Relaxed structures from a DFT study of an O vacancy near the interface of amorphous ZrO2 on amorphous Al2O3

They can include metastable forms and reference structures, such as a clean host or a free molecule. Learned potentials proposed many of the starting structures, and made any amorphous part.

A periodic cell (Al104O315Zr80), relaxed in HSE06:
499
Lattice="11 11 0 -11 11 0 0 0 23.5601" pbc="T T T"
O 0.693 4.507 0.148
Al 3.279 7.128 0.085
Al 3.278 18.122 0.077
Zr 0.018 6.553 0.171
O 0.702 15.501 0.154
Zr 0.021 17.545 0.171
Zr 1.106 9.457 0.394
Zr -6.39 13.246 0.366
Zr 4.612 13.235 0.438
Zr 1.104 20.458 0.374
O -1.404 3.085 0.515
O 3.726 5.404 0.55
O -3.862 7.255 0.503
O 7.129 7.258 0.487
O -8.718 11.166 0.543
O -1.395 14.08 0.528
O 3.724 16.393 0.54
O 2.297 11.143 0.592
Zr -2.866 12.779 0.819
Zr 8.111 12.799 0.81
Zr -6.493 10.051 0.924
Zr -2.939 8.9 1.046
Zr 4.471 9.974 1.042
O -0.896 8.276 1.066
Zr 8.058 8.894 1.061
O -0.9 19.264 1.07
O 1.662 7.55 1.261
O 1.659 18.55 1.251
O -6.609 7.729 1.393
O 4.372 7.749 1.428
O -2.391 10.946 1.441
O 8.556 10.946 1.418
O -3.583 4.982 1.598
O -4.678 9.864 1.637
O -3.585 15.983 1.601
O 0.836 1.938 1.672
O 6.304 9.786 1.729
O 0.856 12.94 1.682
Zr -5.673 5.773 1.888
Zr 5.33 5.752 1.898
O -6.542 12.006 1.887
O 4.349 12.055 2.001
O -6.017 14.645 2.005
O 4.982 14.653 2.006
O -0.773 5.848 2.108
O -0.77 16.844 2.114
Zr -0.009 3.809 2.169
Zr -0.002 14.806 2.175
O 0.756 9.801 2.388
O 0.755 20.8 2.376
O -7.681 9.857 2.559
O -3.988 12.648 2.623
O 6.961 12.636 2.599
O 3.319 9.849 2.694
Zr -8.957 11.546 2.733
Zr 2.074 11.577 2.769
O 1.586 4.312 3.104
Zr -0.339 8.037 3.072
O -2.522 8.936 3.103
O 8.487 8.947 3.116
O 1.587 15.315 3.113
Zr -0.322 19.018 3.075
Zr 2.991 7.907 3.239
Zr 3.011 18.934 3.174
Zr -2.733 5.337 3.401
O 3.936 6.108 3.377
O -4.346 6.693 3.376
O 6.655 6.696 3.37
Zr -3.568 10.778 3.373
Zr 7.404 10.78 3.37
Zr -2.726 16.34 3.408
O 3.939 17.13 3.366
O -1.533 3.582 3.56
Zr -5.818 13.367 3.566
Zr 5.163 13.398 3.609
O -1.526 14.587 3.567
O 1.275 7.064 3.889
O 1.308 18.059 3.864
O -7.7 12.531 4.04
O 3.284 12.589 4.116
O -4.056 14.939 4.218
O 6.942 14.94 4.23
O -1.977 11.673 4.261
O 9 11.67 4.266
O -1.602 6.949 4.385
O -4.884 9.616 4.448
O -10.031 11.702 4.449
O -1.595 17.949 4.386
O 6.111 9.622 4.483
O 0.976 11.719 4.472
Zr 2.672 4.968 4.614
Zr 2.652 16.023 4.612
O -6.593 14.873 4.7
O 4.4 14.933 4.701
Zr -3.526 7.958 4.87
Zr 7.474 7.958 4.875
O -7.501 8.469 5.043
O -0.067 8.945 4.96
Zr -2.664 13.485 5.014
Zr 8.334 13.489 5.025
O -0.054 19.94 4.957
O 3.497 8.393 5.117
O -4.558 12.505 5.179
O 6.43 12.516 5.184
Zr -0.591 10.804 5.546
Zr 10.401 10.8 5.54
O 1.825 3.379 5.649
O -3.475 5.996 5.717
O 8.567 9.533 5.727
O -2.45 9.558 5.711
O 1.833 14.417 5.669
O -3.472 16.992 5.705
Zr -8.675 12.388 5.927
Zr 2.319 12.412 5.964
Zr -5.159 15.741 5.979
Zr 5.825 15.775 5.991
Zr -0.095 7.145 6.087
Zr -6.216 9.469 6.127
Zr -0.113 18.164 6.11
O 1.613 5.92 6.154
Zr 4.784 9.463 6.151
O 1.6 16.954 6.172
O -0.97 1.93 6.268
O -0.774 5.168 6.298
O -6.867 11.435 6.297
O 4.128 11.425 6.309
O -0.975 12.934 6.272
O -0.782 16.18 6.303
O 4.167 5.893 6.445
O 4.16 16.939 6.457
O -4.507 8.345 6.636
O 6.498 8.338 6.65
O -3.235 3.478 6.7
O -3.253 14.482 6.685
O -9.722 10.873 6.772
O 1.282 10.871 6.786
Zr 0.766 4.122 7.221
O -6.101 14.277 7.199
O 4.895 14.283 7.194
Zr 0.757 15.139 7.224
O 1.129 8.094 7.444
Zr -5.242 12.431 7.428
Zr 5.746 12.428 7.427
Zr -2.479 5.246 7.524
Zr -2.485 16.242 7.53
O 1.116 19.11 7.463
Zr -3.189 9.718 7.58
Zr 7.811 9.714 7.588
O -1.068 10.467 7.604
O 9.928 10.477 7.604
O -3.207 11.817 7.631
O 7.784 11.816 7.62
Zr 2.898 6.899 7.66
O -1.56 7.278 7.668
Zr 2.88 17.912 7.697
O -1.57 18.282 7.681
O 1.608 2.32 7.909
O -7.222 8.75 7.935
O -5.176 10.38 7.916
O 5.821 10.376 7.924
O 1.586 13.329 7.919
O -4.553 5.296 7.967
O 3.784 8.738 7.954
O -4.55 16.299 7.958
Zr -1.437 1.619 8.243
Zr -1.423 12.613 8.247
O -0.95 3.729 8.423
O -0.968 14.732 8.422
O 1.584 5.452 8.532
Zr 0.757 9.872 8.461
O 1.569 16.452 8.547
Zr 0.752 20.892 8.464
O -6.97 12.019 8.923
O 4.01 12.013 8.915
Zr -5.864 15.239 9.025
Zr 5.132 15.231 9.03
O -4.804 13.433 9.211
O 6.18 13.423 9.215
O 4.119 6.069 9.436
O 4.117 17.061 9.441
O 0.019 0.751 9.519
O -2.628 9.243 9.473
O 8.375 9.25 9.479
Zr 4.33 10.05 9.537
Zr -6.667 10.051 9.526
O 0.025 11.739 9.522
O -2.38 5.575 9.554
O -2.383 16.577 9.561
O 3.254 3.647 9.759
O -8.784 10.436 9.796
O 2.213 10.422 9.803
Zr -8.717 12.788 9.776
Zr 2.276 12.782 9.78
O 3.246 14.644 9.768
Zr -1.518 7.435 9.915
Zr -1.518 18.436 9.921
O 0.072 8.709 10.043
O 0.071 19.719 10.046
O -2.037 2.183 10.112
O -2.029 13.176 10.116
O -5.223 8.517 10.166
O 5.782 8.516 10.176
O 2.311 7.402 10.308
O 2.312 18.404 10.282
Zr 2.181 5.332 10.472
Zr 2.175 16.328 10.482
Zr -1.374 4.062 10.615
Zr -1.379 15.058 10.618
O 0.86 3.749 10.652
O -5.153 10.958 10.693
O 5.847 10.961 10.692
O 0.85 14.745 10.654
O -0.362 6.073 11.101
Zr -6.514 7.291 11.089
Zr 4.486 7.29 11.094
Zr -5.385 12.899 11.083
Zr 5.618 12.899 11.098
O -5.378 15.053 11.059
O 5.623 15.051 11.063
O -0.361 17.074 11.101
Zr -3.701 9.617 11.186
Zr 7.298 9.619 11.192
O -7.331 9.126 11.446
Zr -0.787 0.865 11.457
O 3.676 9.128 11.452
Zr -0.785 11.859 11.46
O -7.289 12.63 11.464
O 3.713 12.617 11.466
O -2.535 7.857 11.593
Zr 1.573 8.947 11.571
O -2.536 18.859 11.596
Zr 1.569 19.945 11.567
O 1.307 1.453 11.742
O 1.306 12.45 11.745
O -2.745 11.322 11.917
O 8.252 11.33 11.919
O -2.732 4.473 12.132
O -2.738 15.468 12.138
O -0.804 2.742 12.243
O 3.27 5.914 12.204
O -4.815 6.574 12.196
O 6.184 6.57 12.204
O -0.808 13.738 12.249
O 3.263 16.926 12.201
Al -4.451 4.844 12.269
O -0.025 10.117 12.292
Al -4.458 15.838 12.274
O -0.023 21.123 12.291
Al 0.899 3.187 12.369
Al 0.894 14.184 12.371
Al -0.21 6.282 12.87
Al -8.257 12.228 12.917
Al 2.744 12.225 12.921
O -4.518 13.095 12.905
O 6.478 13.099 12.919
Al -0.213 17.28 12.871
O 1.151 7.46 13.014
O 1.147 18.462 13.009
Al -3.431 7.353 13.117
Al -3.431 18.352 13.118
O 0.688 4.787 13.23
O -4.02 9.103 13.156
O 6.982 9.104 13.161
O 0.69 15.787 13.227
O -8.882 10.488 13.421
O 2.12 10.479 13.413
Al -2.876 12.334 13.496
Al 8.122 12.341 13.499
O 2.207 2.89 13.565
O 2.208 13.889 13.561
O -1.878 6.321 13.69
O -1.882 17.317 13.689
Al 2.766 6.585 13.809
O -6.747 11.65 13.822
O 4.248 11.652 13.839
O -1.166 11.756 13.842
O 9.835 11.764 13.842
Al 2.765 17.59 13.811
O -4.361 4.646 14.033
O -4.374 15.621 14.037
Al -2.577 4.568 14.132
O -7.445 8.198 14.145
O 3.566 8.187 14.142
Al -10.676 10.684 14.065
Al 0.324 10.676 14.067
Al -2.584 15.557 14.129
O -2.347 2.833 14.435
Al -7.411 10.028 14.437
Al 3.586 10.019 14.438
Al -5.363 12.536 14.38
Al 5.634 12.537 14.401
O -2.351 13.822 14.439
O 4.397 5.869 14.675
O -3.966 11.462 14.698
O 7.039 11.465 14.701
O 4.399 16.883 14.656
Al -4.144 9.688 14.828
Al 6.859 9.694 14.832
Al 1.512 4.08 14.854
O -4.215 7.339 14.907
O 6.787 7.329 14.905
Al 1.517 15.073 14.854
O 0.837 1.192 15.114
Al -0.788 2.124 15.095
O 0.839 12.186 15.109
Al -0.789 13.113 15.097
Al 4.919 7.54 15.192
Al -6.088 7.551 15.19
O 1.959 5.822 15.255
Al -5.585 15.614 15.306
Al 5.423 15.639 15.296
O 1.961 16.817 15.253
O -5.814 9.504 15.43
O 5.19 9.498 15.433
O -0.197 9.635 15.397
O -0.196 20.641 15.395
O -0.184 3.834 15.505
O 5.238 13.845 15.541
O -0.181 14.823 15.497
O -5.768 13.806 15.562
O -2.785 9.184 15.84
O 8.219 9.183 15.841
O -2.58 5.216 15.981
O -7.926 10.811 15.963
O 3.052 10.779 15.961
O -2.579 16.203 15.97
Al -2.808 7.319 16.102
Al -2.805 18.314 16.094
O 2.378 3.184 16.183
Al -8.823 12.336 16.239
Al 2.181 12.321 16.236
O 2.379 14.175 16.181
O -1.032 7.086 16.401
O -1.034 18.082 16.392
Al 9.309 10.425 16.548
O -1.41 12.21 16.497
O 9.595 12.225 16.495
Al -0.775 5.193 16.623
Al -1.704 10.415 16.563
Al -0.778 16.178 16.613
Al 0.046 8.461 16.69
Al 0.042 19.458 16.686
O -6.681 7.359 16.849
O 4.333 7.372 16.858
Al 2.242 6.24 16.995
Al 2.235 17.237 16.994
O -5.156 15.875 17.062
O 5.838 15.893 17.063
Al -6.673 10.319 17.194
Al 4.347 10.315 17.177
O 1.615 7.912 17.345
Al -5.51 13.412 17.339
Al 5.488 13.438 17.314
O 1.609 18.91 17.344
O 5.27 11.766 17.395
Al -3.377 4.68 17.521
O 0.705 5.49 17.548
O -5.708 11.737 17.527
O -3.769 13.843 17.54
O 7.233 13.867 17.543
Al -3.367 15.647 17.508
O 0.691 16.492 17.543
O -3.662 7.173 17.687
O -3.652 18.154 17.682
O -0.657 9.704 17.819
O 8.014 10.976 17.829
Al -2.519 12.644 17.763
Al 8.479 12.659 17.756
O -0.653 20.709 17.814
O -3.006 10.968 17.85
O -8.527 12.537 17.947
O 2.452 12.531 17.945
Al 2.525 3.378 17.971
Al -5.405 7.631 18.005
Al 5.612 7.636 18.011
Al 2.509 14.373 17.973
O -1.431 4.394 18.133
O 3.176 5.173 18.074
O -1.446 15.357 18.113
O 3.164 16.171 18.075
O -5.504 9.35 18.194
O 5.549 9.365 18.202
O -8.052 10.064 18.404
O 2.977 10.064 18.4
Al 4.887 4.981 18.632
O -6.614 14.168 18.597
O 4.382 14.166 18.584
Al 4.872 15.983 18.631
Al 2.123 8.653 18.88
Al 6.907 10.216 18.924
Al -4.198 10.281 18.921
Al 2.109 19.645 18.886
O 1.134 14.537 19.145
O 1.156 3.524 19.151
Al 0.142 5.015 19.224
Al 0.113 16.039 19.224
O -1.905 2.07 19.325
O -3.412 5.133 19.264
O -1.915 13.042 19.337
O -3.416 16.097 19.25
O -5.715 6.582 19.362
O 5.298 6.579 19.363
Al -0.327 10.375 19.427
Al -0.326 21.372 19.427
Al -3.052 6.989 19.487
Al -8.324 11.493 19.457
Al 2.655 11.496 19.453
Al -3.01 17.93 19.462
O -1.334 6.936 19.707
O 7.662 8.82 19.716
O -3.489 8.866 19.746
O -1.279 17.81 19.67
Al -2.219 3.851 19.784
O 0.671 8.988 19.844
O -10.153 11.616 19.756
O 0.829 11.631 19.757
Al -2.222 14.817 19.782
O 0.645 19.966 19.841
O 1.082 6.237 20.172
O 3.024 7.91 20.173
O 1.107 17.225 20.167
O 3.02 18.922 20.183
O 6.674 11.414 20.283
Al 0.98 2.286 20.401
O -4.373 11.409 20.361
Al 0.971 13.304 20.402
O -8.266 12.98 20.485
O 2.724 12.994 20.47
O -5.688 15.422 20.468
O 5.312 15.431 20.454
Al -0.02 7.562 20.614
O -1.583 10.769 20.568
O 9.425 10.797 20.569
Al -7.065 14.22 20.595
Al 3.949 14.208 20.582
Al -0.014 18.528 20.608
O -0.771 4.242 20.742
Al -2.788 12.259 20.731
Al 8.23 12.285 20.717
O -0.779 15.21 20.748
O -7.239 10.611 20.772
O 3.719 10.623 20.766
Al 2.656 6.309 21.011
Al 2.668 17.302 21.01
O -3.219 14.024 21.053
O 7.802 14.046 21.06
Al -5.316 6.071 21.184
Al 5.687 6.072 21.187
O -3.795 6.979 21.209
O -3.76 17.936 21.179
O 2.939 4.527 21.344
O 2.957 15.52 21.348
Al 7.224 8.671 21.422
Al -7.074 8.873 21.415
Al 3.938 8.87 21.391
Al 5.243 11.275 21.448
Al -3.83 8.716 21.467
Al -5.788 11.296 21.608
O 5.035 13.219 21.6
O 5.639 9.353 21.693
O -6.006 13.246 21.678
O 4.294 6.945 21.941
O -6.705 6.956 21.938
Al -4.652 14.464 21.863
Al 6.343 14.457 21.852
O -5.401 9.396 21.955
O 0.409 2.403 22.097
O 0.429 13.404 22.112
O 0.056 8.062 22.323
Al -1.481 10.625 22.314
Al 9.488 10.632 22.319
O 0.033 19.035 22.311
O -2.528 12.016 22.498
O 8.429 12.016 22.491
Al -0.686 3.853 22.555
O -4.646 5.064 22.601
O -2.613 9.302 22.601
O 8.376 9.294 22.6
Al -0.678 14.84 22.564
O -4.644 16.063 22.614
O 1.926 6.344 22.667
O 1.926 17.336 22.662
O -1.608 5.495 22.953
O -7.942 8.923 23.043
O -1.605 16.483 22.958
Al 2.459 4.548 23.122
O 3.102 8.924 23.057
O 0.048 10.94 23.078
Al 2.465 15.535 23.117
O 0.018 21.932 23.081
O 5.06 11.344 23.227
O 2.72 2.78 23.439
O 2.744 13.765 23.445
Al 1.235 1.547 23.496
Al -3.276 5.694 23.525
Al 1.249 12.529 23.508
O -4.441 13.656 23.507
O 6.548 13.69 23.51
Al -3.271 16.695 23.532
